Relaxed structures: Pna21 CdP2(100) on F-43m GaP(110)

3 cells of CdP2(100) on 4 of GaP(110), with [010] along [001]; the film is strained by +0.6% and −0.9% in the plane and +0.1% along its normal. The learned potential PET-MAD placed the film on the substrate, for up to three pairs of terminations. DFT then relaxed up to 6 Å on each side of the interface, with the rest of the substrate held and the rest of the film rigid, and the same atoms of each slab alone.

The strained slab of Pna21 CdP2(100) alone (24 Cd and 48 P atoms), relaxed in r2SCAN+rVV10:
72
Lattice="0 5.4344 0 -15.3709 0 0 0 0 30.72" pbc="T T F"
P -12.638 0.817 6.538
P -7.515 0.817 6.538
P -2.391 0.817 6.538
Cd -10.938 2.686 6.825
Cd -5.814 2.686 6.825
Cd -0.69 2.685 6.825
P -11.532 4.9 7.831
P -6.408 4.9 7.831
P -1.284 4.9 7.831
P -13.978 1.829 7.997
P -8.854 1.829 7.997
P -3.73 1.829 7.997
P -15.059 0.316 9.11
P -9.935 0.316 9.11
P -4.812 0.316 9.11
Cd -13.292 3.903 9.442
Cd -8.168 3.903 9.442
Cd -3.045 3.903 9.442
Cd -10.729 1.175 11.353
Cd -5.605 1.175 11.353
Cd -0.482 1.175 11.353
P -12.491 3.038 11.69
P -7.367 3.038 11.69
P -2.244 3.038 11.69
P -11.503 4.593 12.813
P -6.379 4.593 12.813
P -1.255 4.593 12.813
P -14.062 2.132 12.942
P -8.939 2.132 12.942
P -3.815 2.132 12.942
P -15.05 3.69 14.063
P -9.927 3.69 14.063
P -4.803 3.69 14.063
Cd -13.286 0.113 14.406
Cd -8.162 0.113 14.406
Cd -3.039 0.113 14.406
Cd -10.728 2.838 16.313
Cd -5.604 2.838 16.313
Cd -0.481 2.838 16.313
P -12.489 0.976 16.653
P -7.365 0.976 16.653
P -2.242 0.976 16.653
P -11.502 4.855 17.775
P -6.379 4.855 17.775
P -1.255 4.855 17.775
P -14.067 1.882 17.902
P -8.943 1.882 17.902
P -3.819 1.882 17.902
P -15.047 0.325 19.026
P -9.924 0.325 19.026
P -4.8 0.325 19.026
Cd -13.287 3.897 19.364
Cd -8.164 3.897 19.364
Cd -3.04 3.897 19.364
Cd -10.728 1.189 21.257
Cd -5.604 1.189 21.257
Cd -0.481 1.189 21.257
P -12.488 3.029 21.592
P -7.364 3.029 21.592
P -2.24 3.029 21.592
P -11.414 4.555 22.69
P -6.29 4.555 22.69
P -1.166 4.555 22.69
P -14.093 2.202 22.866
P -8.969 2.202 22.866
P -3.845 2.202 22.866
Cd -13.49 5.42 23.858
Cd -8.366 5.42 23.858
Cd -3.243 5.42 23.858
P -15.201 3.553 24.155
P -10.077 3.553 24.155
P -4.953 3.553 24.155
